Relaxed surfaces of MgSnIn2N4 (Pmn21)

Miller indices refer to the conventional cell with roughly a = 7.0 Å, b = 6.1 Å, c = 5.6 Å. A slab's termination, or an adsorbate's site, needn't be the most stable one. Unless it was free, the lattice is the bulk crystal's, which may come from another functional.

A (010) slab (8 In, 4 Mg, 16 N and 4 Sn atoms), relaxed in r2SCAN:
32
Lattice="5.6059 0 0 0 6.9866 0 0 0 24.3495" pbc="T T F"
N 3.431 1.753 7.225
N 3.431 5.234 7.225
In 5.46 1.75 7.432
In 5.46 5.237 7.432
Sn 2.843 0 8.063
Mg 2.82 3.493 8.095
N 0.769 0 8.18
N 0.747 3.493 8.247
N 3.53 0 10.074
N 3.547 3.493 10.139
Mg 0.018 0 10.205
Sn 0.006 3.493 10.225
In 2.835 1.729 11.121
N 0.654 1.761 11.135
N 0.654 5.226 11.135
In 2.835 5.258 11.121
N 3.457 1.733 13.214
In 0.032 1.764 13.228
In 0.032 5.222 13.228
N 3.457 5.254 13.214
Sn 2.809 0 14.124
Mg 2.821 3.493 14.145
N 0.745 0 14.21
N 0.727 3.493 14.275
N 3.55 0 16.103
N 3.571 3.493 16.17
Mg 0.017 0 16.254
Sn 0.04 3.493 16.287
In 2.658 1.744 16.918
In 2.658 5.243 16.918
N 0.628 1.74 17.125
N 0.628 5.246 17.125

A (110) slab (12 In, 6 Mg, 24 N and 6 Sn atoms), relaxed in r2SCAN:
48
Lattice="5.6059 0 0 0 9.2249 0 0 0 27.2475" pbc="T T F"
N 0.753 2.031 7.165
Mg 2.724 1.849 7.325
N 3.453 9.221 7.591
In 5.502 0.225 7.712
N 0.65 5.23 8.342
In 2.711 5.198 8.54
Sn 0.037 3.293 8.583
N 3.554 3.274 8.589
Sn 2.81 8.557 9.396
N 0.741 8.564 9.465
In 0.011 6.592 9.842
N 3.453 6.635 9.88
N 0.628 2.6 10.503
In 2.806 2.575 10.563
N 3.522 0.581 10.91
Mg 0.017 0.639 10.971
Mg 2.813 5.935 11.782
N 0.719 5.973 11.8
In 0.015 3.949 12.067
N 3.438 3.952 12.111
In 2.812 9.2 12.849
N 0.637 9.161 12.851
Sn 0.003 7.231 13.268
N 3.536 7.216 13.252
N 0.733 3.297 13.995
Sn 2.806 3.282 13.98
In 0.009 1.313 14.398
N 3.44 1.352 14.396
N 0.635 6.56 15.137
In 2.818 6.564 15.181
N 3.522 4.54 15.448
Mg 0.01 4.578 15.465
Mg 2.82 0.649 16.276
N 0.719 0.707 16.338
In 0.003 7.938 16.685
N 3.431 7.913 16.745
N 0.65 3.877 17.367
In 2.814 3.92 17.405
N 3.544 1.949 17.782
Sn 0.007 1.956 17.852
In 5.514 5.314 18.707
N 0.751 7.239 18.658
Sn 2.84 7.219 18.664
N 3.453 5.283 18.905
In 2.699 1.063 19.536
N 0.65 1.292 19.657
Mg 5.527 8.664 19.922
N 3.555 8.482 20.083

A (230) slab (24 In, 12 Mg, 48 N and 12 Sn atoms), relaxed in r2SCAN:
96
Lattice="5.6059 0 0 0 24.1754 0 0 0 26.5057" pbc="T T F"
N 0.765 2.536 7.134
N 3.467 0.472 7.208
In 5.508 0.667 7.35
Mg 2.734 2.325 7.267
Sn 0.044 3.535 8.744
N 3.561 3.521 8.75
N 0.651 5.49 8.821
Sn 2.849 23.56 8.811
N 3.449 9.645 8.863
N 0.756 11.719 8.931
N 0.774 23.631 8.897
In 2.711 5.423 9.008
In 5.497 9.841 9.032
Mg 2.727 11.512 9.038
N 3.444 21.632 9.03
In 5.477 21.761 9.191
N 3.528 0.431 10.546
In 2.82 2.446 10.548
N 0.639 2.506 10.505
In 0.012 6.574 10.534
N 0.738 8.59 10.548
Sn 2.808 8.602 10.481
Mg 0.029 0.502 10.639
N 3.452 6.62 10.571
N 3.552 12.633 10.575
Sn 0.035 12.653 10.581
N 0.648 14.599 10.736
Mg 2.822 20.578 10.657
N 3.424 18.612 10.775
N 0.745 20.651 10.789
In 2.711 14.528 10.918
In 5.462 18.736 10.963
N 3.518 9.516 12.22
In 0.033 3.549 12.295
N 3.447 3.543 12.33
N 0.717 5.601 12.333
Mg 2.812 5.556 12.285
Mg 0.013 9.563 12.271
N 0.624 11.58 12.328
In 2.84 23.633 12.337
In 2.812 11.544 12.376
Sn 2.813 17.642 12.445
N 3.544 21.6 12.434
N 0.651 23.613 12.364
In 0.006 15.606 12.495
N 3.45 15.657 12.527
N 0.744 17.621 12.514
Sn 0.008 21.653 12.5
Sn 2.811 2.496 14.005
N 3.547 6.528 13.992
N 0.647 8.492 13.978
In 2.809 8.543 14.011
N 3.454 0.536 14.142
N 0.741 2.549 14.072
Sn 0.01 6.507 14.061
In 0.009 12.605 14.13
In 0.037 0.516 14.169
N 3.427 12.568 14.178
Mg 2.816 14.586 14.235
N 3.52 18.548 14.173
Mg 0.009 18.593 14.221
N 0.644 20.606 14.176
In 2.836 20.6 14.211
N 0.715 14.633 14.286
In 2.659 5.413 15.543
In 5.514 9.621 15.587
N 3.548 3.497 15.716
N 0.621 5.537 15.731
Mg 0.019 3.571 15.849
N 3.451 9.549 15.77
N 0.749 11.515 15.93
Sn 2.838 11.496 15.925
N 0.649 17.529 15.934
Mg 2.832 23.647 15.867
Sn 0.005 15.547 16.025
N 3.541 15.559 15.957
In 2.815 17.574 15.972
N 3.442 21.642 16
In 0.017 21.703 15.958
N 0.725 23.718 15.959
In 2.674 2.388 17.314
N 0.641 2.516 17.476
Mg 5.53 12.637 17.468
In 2.694 14.308 17.474
In 5.514 18.726 17.497
N 3.576 0.517 17.609
N 3.559 12.429 17.574
N 0.646 14.504 17.643
Sn 0.046 0.588 17.694
N 3.454 18.659 17.685
N 0.758 20.627 17.755
Sn 2.847 20.613 17.762
Mg 5.536 21.824 19.238
In 2.705 23.482 19.156
N 0.664 23.677 19.298
N 3.568 21.613 19.372

A (100) slab (8 In, 4 Mg, 16 N and 4 Sn atoms), relaxed in r2SCAN with the first 16 atoms held:
32
Lattice="5.6059 0 0 0 6.0238 0 0 0 26.5847" pbc="T T F"
N 0.629 1.96 10.7
In 2.805 1.993 10.675
In 0.002 4.031 10.688
N 3.432 4.063 10.663
N 3.528 0.977 12.428
Sn 5.601 1.001 12.428
Mg 2.81 5.032 12.428
N 0.713 5.089 12.428
N 0.629 1.96 14.157
In 2.805 1.993 14.181
In 0.002 4.031 14.169
N 3.432 4.063 14.193
N 3.516 0.935 15.921
Mg 0.007 0.992 15.921
N 0.725 5.047 15.921
Sn 2.798 5.022 15.921
N 0.63 1.919 7.154
N 3.463 4.047 7.234
In 2.658 2.1 7.344
In 5.532 3.838 7.347
N 3.531 0.93 8.915
Mg 0.011 0.978 8.879
Sn 2.804 5.028 8.918
N 0.734 5.056 8.92
N 0.658 1.967 17.694
In 2.827 1.998 17.71
In 0.014 4.012 17.71
N 3.445 4.059 17.651
Sn 5.498 0.788 19.2
Mg 2.738 5.147 19.269
N 3.541 0.962 19.422
N 0.757 5.038 19.438

A (120) slab (16 In, 8 Mg, 32 N and 8 Sn atoms), relaxed in r2SCAN:
64
Lattice="5.6059 0 0 0 15.2162 0 0 0 26.3023" pbc="T T F"
N 3.465 0.835 7.203
In 5.505 1.012 7.371
N 0.764 2.893 7.402
Mg 2.731 2.664 7.506
N 3.442 12.833 8.624
Sn 2.848 14.773 8.66
In 5.474 12.942 8.803
N 0.772 14.834 8.755
Sn 0.042 3.673 9.128
N 3.559 3.657 9.132
N 0.648 5.603 9.456
In 2.71 5.509 9.632
N 3.423 9.619 9.967
Mg 2.82 11.584 10.107
In 5.46 9.719 10.172
N 0.742 11.642 10.249
N 3.527 0.373 10.515
Mg 0.028 0.432 10.618
N 0.638 2.437 10.75
In 2.818 2.368 10.783
In 0.007 6.415 11.312
N 3.451 6.466 11.35
Sn 2.811 8.446 11.499
N 0.743 8.418 11.569
N 3.542 12.376 11.999
Sn 0.005 12.42 12.073
N 0.649 14.38 12.198
In 2.838 14.402 12.171
In 0.031 3.226 12.665
N 3.446 3.217 12.696
Mg 2.812 5.214 12.92
N 0.719 5.253 12.978
N 3.522 9.14 13.324
Mg 0.009 9.179 13.382
N 0.643 11.176 13.606
In 2.833 11.167 13.637
N 3.452 0.013 14.104
In 0.035 15.207 14.131
Sn 2.808 1.973 14.229
N 0.739 2.017 14.303
N 3.546 5.975 14.734
Sn 0.009 5.947 14.803
N 0.648 7.927 14.952
In 2.81 7.978 14.991
In 0.015 12.025 15.519
N 3.441 11.957 15.552
Mg 2.831 13.961 15.684
N 0.724 14.021 15.787
N 3.545 2.751 16.053
In 2.658 4.674 16.131
Mg 0.017 2.809 16.196
N 0.62 4.774 16.336
In 5.513 8.884 16.671
N 3.451 8.79 16.846
N 0.757 10.736 17.17
Sn 2.845 10.72 17.174
In 2.671 1.451 17.5
N 3.575 14.775 17.548
Sn 0.045 14.836 17.642
N 0.639 1.56 17.678
Mg 5.534 11.729 18.796
N 3.567 11.5 18.901
In 2.702 13.381 18.931
N 0.662 13.558 19.099

A (210) slab (16 In, 8 Mg, 32 N and 8 Sn atoms), relaxed in r2SCAN:
64
Lattice="5.6059 0 0 0 13.9268 0 0 0 24.4923" pbc="T T F"
N 0.771 0.94 7.244
N 0.698 7.867 7.25
N 0.634 11.28 7.22
N 0.632 4.297 7.273
Mg 2.734 0.869 7.446
In 2.645 11.327 7.419
In 2.68 4.329 7.465
Sn 2.636 7.859 7.493
Mg 0.016 9.6 8.117
In 0.056 13.086 8.101
Sn 0.044 2.546 8.175
N 3.565 2.584 8.2
In 0.014 6.102 8.171
N 3.464 6.14 8.229
N 3.554 9.526 8.176
N 3.491 13.09 8.274
N 0.636 2.582 10.211
N 0.639 9.521 10.214
N 0.746 13.099 10.244
In 2.801 2.578 10.278
Mg 2.806 6.098 10.308
N 0.716 6.153 10.258
In 2.803 9.584 10.28
Sn 2.805 13.07 10.258
N 3.543 0.81 11.222
Mg 0.033 0.851 11.219
In 0.014 4.361 11.221
Sn 0.008 7.831 11.219
N 3.536 7.807 11.221
In 0.032 11.342 11.21
N 3.462 11.369 11.247
N 3.44 4.377 11.284
N 0.659 0.805 13.245
N 0.637 7.797 13.208
In 2.835 0.832 13.283
Sn 2.811 4.344 13.273
N 0.733 4.368 13.272
In 2.817 7.813 13.271
Mg 2.836 11.323 13.273
N 0.74 11.365 13.27
In 0 2.59 14.212
N 3.519 6.022 14.235
Mg 0.003 6.076 14.185
In 5.604 9.597 14.215
Sn 0.002 13.031 14.234
N 3.548 13.002 14.249
N 3.442 2.654 14.279
N 3.439 9.593 14.282
N 0.688 13.011 16.218
N 0.751 2.648 16.316
N 0.661 6.034 16.263
In 2.817 6.073 16.321
N 0.762 9.591 16.292
Sn 2.847 9.628 16.317
Mg 2.819 2.574 16.375
In 2.859 13.016 16.391
Sn 5.439 4.315 16.999
In 5.483 7.846 17.027
Mg 5.537 11.306 17.046
In 5.448 0.848 17.073
N 3.501 4.307 17.242
N 3.435 7.877 17.219
N 3.574 11.235 17.249
N 3.437 0.895 17.272
